Relaxed structures from a DFT study of CH3 adsorbed on Si-terminated CoSi2(111)

They can include metastable forms and reference structures, such as a clean host or a free molecule. Learned potentials proposed many of the starting structures, and made any amorphous part.

A slab (CCo36H3Si72), relaxed in rev-vdW-DF2 with the first 54 atoms held:
112
Lattice="11.3475 0 0 -5.6737 9.8272 0 0 0 25" pbc="T T F"
Si 0 2.184 6
Si 3.783 2.184 6
Si 7.565 2.184 6
Si -1.891 5.46 6
Si 1.891 5.46 6
Si 5.674 5.46 6
Si -3.782 8.735 6
Si 0 8.735 6
Si 3.783 8.735 6
Co 1.891 1.092 6.772
Co 5.674 1.092 6.772
Co 9.456 1.092 6.772
Co 0 4.368 6.772
Co 3.783 4.368 6.772
Co 7.565 4.368 6.772
Co -1.891 7.643 6.772
Co 1.891 7.643 6.772
Co 5.674 7.643 6.772
Si 0 0 7.544
Si 3.783 0 7.544
Si 7.565 0 7.544
Si -1.891 3.276 7.544
Si 1.891 3.276 7.544
Si 5.674 3.276 7.544
Si -3.783 6.552 7.544
Si 0 6.552 7.544
Si 3.783 6.552 7.544
Si 1.891 1.092 9.088
Si 5.674 1.092 9.088
Si 9.456 1.092 9.088
Si 0 4.368 9.088
Si 3.783 4.368 9.088
Si 7.565 4.368 9.088
Si -1.891 7.643 9.088
Si 1.891 7.643 9.088
Si 5.674 7.643 9.088
Co 0 0 9.861
Co 3.783 0 9.861
Co 7.565 0 9.861
Co -1.891 3.276 9.861
Co 1.891 3.276 9.861
Co 5.674 3.276 9.861
Co -3.783 6.552 9.861
Co 0 6.552 9.861
Co 3.783 6.552 9.861
Si 0 2.184 10.633
Si 3.783 2.184 10.633
Si 7.565 2.184 10.633
Si -1.891 5.46 10.633
Si 1.891 5.46 10.633
Si 5.674 5.46 10.633
Si -3.782 8.735 10.633
Si 0 8.735 10.633
Si 3.783 8.735 10.633
Si -1.859 3.258 12.193
Si 1.924 3.257 12.186
Si 5.709 3.258 12.192
Si -3.75 6.533 12.193
Si 0.031 6.532 12.193
Si 3.815 6.534 12.194
Si -5.642 9.808 12.194
Si -1.859 9.806 12.192
Si 1.922 9.809 12.178
Co 0.036 2.171 12.929
Co 3.808 2.169 12.927
Co -1.864 5.443 12.946
Co 1.92 5.436 12.928
Co 5.705 5.444 12.946
Co -3.754 8.717 12.946
Co 7.596 2.169 12.951
Co 0.028 8.716 12.951
Co 3.813 8.718 12.952
Si 1.916 1.078 13.705
Si 5.695 1.079 13.681
Si 9.483 1.08 13.683
Si 0.024 4.354 13.707
Si 3.807 4.353 13.705
Si 7.588 4.354 13.714
Si -1.868 7.63 13.714
Si 1.915 7.626 13.684
Si 5.698 7.629 13.713
Si 0.039 2.178 15.238
Si 3.793 2.178 15.238
Si 1.916 5.43 15.237
Si 7.59 2.155 15.286
Si -1.864 5.444 15.263
Si 5.696 5.444 15.263
Si -3.758 8.723 15.263
Si 0.036 8.727 15.286
Si 3.796 8.727 15.287
Co 1.914 1.085 16.01
Co 5.677 1.089 15.955
Co 9.499 1.091 15.959
Co 0.028 4.352 16.013
Co 3.8 4.352 16.01
Co 7.588 4.354 16.019
Co -1.869 7.629 16.02
Co 1.913 7.608 15.96
Co 5.696 7.63 16.018
Si 0.02 0 16.666
Si 3.798 -0.001 16.666
Si -1.865 3.263 16.666
Si 1.909 3.265 16.698
Si 5.682 3.262 16.666
Si -3.766 6.541 16.685
Si 0.025 6.535 16.667
Si 3.791 6.534 16.667
Si 1.908 9.817 16.755
C 1.915 9.819 18.657
H 7.591 1.03 19.02
H 1.018 9.302 19.03
H 2.814 9.301 19.025

A slab (CCo36H3Si72), relaxed in rev-vdW-DF2 with the first 54 atoms held:
112
Lattice="11.3475 0 0 -5.6737 9.8272 0 0 0 25" pbc="T T F"
Si 0 2.184 6
Si 3.783 2.184 6
Si 7.565 2.184 6
Si -1.891 5.46 6
Si 1.891 5.46 6
Si 5.674 5.46 6
Si -3.782 8.735 6
Si 0 8.735 6
Si 3.783 8.735 6
Co 1.891 1.092 6.772
Co 5.674 1.092 6.772
Co 9.456 1.092 6.772
Co 0 4.368 6.772
Co 3.783 4.368 6.772
Co 7.565 4.368 6.772
Co -1.891 7.643 6.772
Co 1.891 7.643 6.772
Co 5.674 7.643 6.772
Si 0 0 7.544
Si 3.783 0 7.544
Si 7.565 0 7.544
Si -1.891 3.276 7.544
Si 1.891 3.276 7.544
Si 5.674 3.276 7.544
Si -3.783 6.552 7.544
Si 0 6.552 7.544
Si 3.783 6.552 7.544
Si 1.891 1.092 9.088
Si 5.674 1.092 9.088
Si 9.456 1.092 9.088
Si 0 4.368 9.088
Si 3.783 4.368 9.088
Si 7.565 4.368 9.088
Si -1.891 7.643 9.088
Si 1.891 7.643 9.088
Si 5.674 7.643 9.088
Co 0 0 9.861
Co 3.783 0 9.861
Co 7.565 0 9.861
Co -1.891 3.276 9.861
Co 1.891 3.276 9.861
Co 5.674 3.276 9.861
Co -3.783 6.552 9.861
Co 0 6.552 9.861
Co 3.783 6.552 9.861
Si 0 2.184 10.633
Si 3.783 2.184 10.633
Si 7.565 2.184 10.633
Si -1.891 5.46 10.633
Si 1.891 5.46 10.633
Si 5.674 5.46 10.633
Si -3.782 8.735 10.633
Si 0 8.735 10.633
Si 3.783 8.735 10.633
Si -1.859 3.258 12.193
Si 1.924 3.257 12.186
Si 5.708 3.258 12.192
Si -3.75 6.533 12.193
Si 0.031 6.533 12.193
Si 3.815 6.534 12.193
Si -5.642 9.808 12.193
Si -1.859 9.806 12.192
Si 1.922 9.809 12.177
Co 0.035 2.171 12.928
Co 3.807 2.17 12.926
Co -1.864 5.444 12.946
Co 1.92 5.436 12.928
Co 5.704 5.444 12.946
Co -3.754 8.717 12.946
Co 7.596 2.17 12.951
Co 0.028 8.716 12.951
Co 3.812 8.718 12.951
Si 1.916 1.078 13.705
Si 5.695 1.08 13.681
Si 9.483 1.08 13.683
Si 0.024 4.354 13.707
Si 3.807 4.353 13.705
Si 7.588 4.354 13.714
Si -1.868 7.63 13.714
Si 1.915 7.626 13.683
Si 5.697 7.63 13.713
Si 0.038 2.178 15.237
Si 3.793 2.178 15.238
Si 1.915 5.429 15.237
Si 7.589 2.157 15.286
Si -1.865 5.445 15.263
Si 5.696 5.445 15.263
Si -3.759 8.723 15.263
Si 0.035 8.728 15.286
Si 3.795 8.728 15.287
Co 1.914 1.085 16.01
Co 5.677 1.09 15.955
Co 9.498 1.091 15.958
Co 0.027 4.352 16.013
Co 3.8 4.352 16.01
Co 7.587 4.355 16.02
Co -1.869 7.631 16.02
Co 1.912 7.608 15.959
Co 5.695 7.631 16.018
Si 0.019 0.001 16.666
Si 3.798 0 16.666
Si -1.864 3.263 16.666
Si 1.909 3.266 16.698
Si 5.681 3.262 16.666
Si -3.767 6.543 16.686
Si 0.025 6.535 16.666
Si 3.791 6.535 16.666
Si 1.908 9.818 16.753
C 1.915 9.816 18.654
H 7.592 1.025 19.024
H 1.018 9.299 19.026
H 2.813 9.295 19.02

A slab (CCo36H3Si72), relaxed in rev-vdW-DF2 with the first 54 atoms held:
112
Lattice="11.3475 0 0 -5.6737 9.8272 0 0 0 25" pbc="T T F"
Si 0 2.184 6
Si 3.783 2.184 6
Si 7.565 2.184 6
Si -1.891 5.46 6
Si 1.891 5.46 6
Si 5.674 5.46 6
Si -3.782 8.735 6
Si 0 8.735 6
Si 3.783 8.735 6
Co 1.891 1.092 6.772
Co 5.674 1.092 6.772
Co 9.456 1.092 6.772
Co 0 4.368 6.772
Co 3.783 4.368 6.772
Co 7.565 4.368 6.772
Co -1.891 7.643 6.772
Co 1.891 7.643 6.772
Co 5.674 7.643 6.772
Si 0 0 7.544
Si 3.783 0 7.544
Si 7.565 0 7.544
Si -1.891 3.276 7.544
Si 1.891 3.276 7.544
Si 5.674 3.276 7.544
Si -3.783 6.552 7.544
Si 0 6.552 7.544
Si 3.783 6.552 7.544
Si 1.891 1.092 9.088
Si 5.674 1.092 9.088
Si 9.456 1.092 9.088
Si 0 4.368 9.088
Si 3.783 4.368 9.088
Si 7.565 4.368 9.088
Si -1.891 7.643 9.088
Si 1.891 7.643 9.088
Si 5.674 7.643 9.088
Co 0 0 9.861
Co 3.783 0 9.861
Co 7.565 0 9.861
Co -1.891 3.276 9.861
Co 1.891 3.276 9.861
Co 5.674 3.276 9.861
Co -3.783 6.552 9.861
Co 0 6.552 9.861
Co 3.783 6.552 9.861
Si 0 2.184 10.633
Si 3.783 2.184 10.633
Si 7.565 2.184 10.633
Si -1.891 5.46 10.633
Si 1.891 5.46 10.633
Si 5.674 5.46 10.633
Si -3.782 8.735 10.633
Si 0 8.735 10.633
Si 3.783 8.735 10.633
Si -1.862 3.259 12.187
Si 1.917 3.274 12.195
Si 5.7 3.256 12.187
Si -3.753 6.538 12.187
Si 0.033 6.535 12.193
Si 3.806 6.538 12.184
Si -5.66 9.805 12.195
Si -1.843 9.799 12.193
Si 1.922 9.807 12.193
Co 0.025 2.169 12.939
Co 3.807 2.16 12.923
Co 7.592 2.169 12.93
Co -1.864 5.444 12.93
Co 5.699 5.445 12.928
Co -3.749 8.726 12.923
Co 1.916 5.466 12.968
Co 0.05 8.707 12.964
Co 3.789 8.711 12.968
Si 1.912 1.08 13.703
Si 5.698 1.079 13.704
Si 9.475 1.078 13.713
Si 0.022 4.358 13.713
Si 3.806 4.353 13.685
Si 7.591 4.353 13.695
Si -1.867 7.629 13.704
Si 5.698 7.63 13.685
Si 1.912 7.631 13.807
Si 3.796 2.174 15.231
Si 7.583 2.182 15.235
Si -1.881 5.445 15.235
Si 5.734 5.425 15.231
Si -3.767 8.728 15.231
Si 0.016 2.175 15.256
Si 1.929 5.465 15.285
Si 0.031 8.717 15.281
Si 3.797 8.7 15.285
Co 1.907 1.083 16.009
Co 5.674 1.087 16.005
Co 9.477 1.07 16.017
Co 7.601 4.347 16.006
Co 0.029 4.36 16.017
Co 3.821 4.357 15.97
Co -1.887 7.646 16.005
Co 5.702 7.616 15.97
Co 1.888 7.645 16.209
Si 3.779 0.002 16.686
Si 7.558 0.095 16.668
Si -1.868 3.263 16.696
Si 1.925 3.266 16.667
Si 5.691 3.271 16.68
Si -3.769 6.539 16.68
Si -0.086 6.51 16.668
Si 3.867 6.503 16.708
Si -5.648 9.803 16.667
H 1.908 7.632 18.103
C 2.889 7.065 18.25
H 2.597 6.18 18.833
H 3.51 7.76 18.834
